Relaxed point defects in Ca4Pd3Cu (Pmm2)

Each is one defect in a periodic cell, named by the atoms that it adds and removes. Nearby atoms may have rearranged, and its site needn't be the most stable one. Unless it was free, the lattice is the bulk crystal's, which may come from another functional.

One interstitial Cd atom (Ca32CdCu8Pd24), relaxed in r2SCAN with the lattice free:
65
Lattice="-8.0516 -8.6863 0.012 8.0516 0.0145 -10.8694 16.1032 -17.3436 -21.7149" pbc="T T T"
Pd 18.158 -21.672 -30.389
Pd 22.157 -17.33 -30.378
Ca 14.011 -21.671 -27.227
Ca 18.146 -17.364 -27.167
Pd 12.085 -23.871 -26.52
Pd 16.104 -19.526 -26.476
Pd 12.069 -21.707 -24.822
Pd 16.104 -17.427 -24.721
Ca 13.823 -19.406 -24.251
Ca 10.087 -23.878 -24.178
Ca 10.026 -19.546 -24.185
Ca 14.07 -15.192 -24.19
Ca 16.104 -13.019 -21.757
Ca 16.104 -8.702 -21.751
Ca 8.053 -25.769 -21.669
Ca 12.091 -17.381 -21.725
Cu 10.075 -19.547 -20.916
Cu 10.137 -15.259 -20.854
Cu 14.025 -15.151 -20.883
Cu 14.083 -10.86 -20.928
Pd 10.059 -17.411 -19.495
Pd 10.116 -13.055 -19.48
Pd 14.05 -13 -19.531
Pd 14.099 -8.725 -19.507
Ca 12.033 -10.834 -18.689
Ca 8.053 -19.57 -18.645
Ca 8.053 -15.276 -18.577
Ca 12.084 -15.224 -18.626
Ca 6.012 -17.379 -16.297
Ca 6.069 -13.054 -16.31
Ca 10.037 -13.054 -16.31
Ca 10.02 -8.668 -16.328
Pd 3.926 -19.537 -15.696
Pd 4.021 -15.199 -15.662
Pd 8.053 -15.284 -15.574
Pd 8.053 -10.863 -15.648
Pd 3.942 -17.35 -13.958
Pd 4.037 -13.036 -13.965
Pd 8.053 -13.061 -13.94
Pd 8.053 -8.658 -13.947
Ca 2.283 -10.734 -13.394
Ca 2.089 -15.286 -13.285
Ca 6.08 -10.874 -13.327
Ca 5.965 -6.599 -13.297
Pd 8.053 -2.247 -11.824
Ca 3.985 -13.023 -10.905
Ca 4.015 -8.709 -10.867
Ca 0.001 -13.363 -10.632
Cu 1.906 -10.875 -10.087
Cu 6.149 -2.189 -10.099
Cu 5.968 -6.587 -9.996
Cu 2.081 -6.48 -10.026
Pd 2.001 -8.672 -8.651
Pd 5.99 -4.383 -8.623
Ca 0.001 -10.882 -7.82
Ca 4.021 -6.552 -7.768
Ca 0.001 -6.446 -7.771
Ca 4.073 -2.162 -7.832
Ca -1.966 -8.683 -5.458
Ca 2.094 -4.328 -5.512
Pd -3.923 -10.866 -4.839
Pd 0.001 -6.412 -4.68
Pd -3.939 -8.678 -3.1
Cd 0.001 -4.238 -2.993
Ca -3.982 -4.352 -0.048
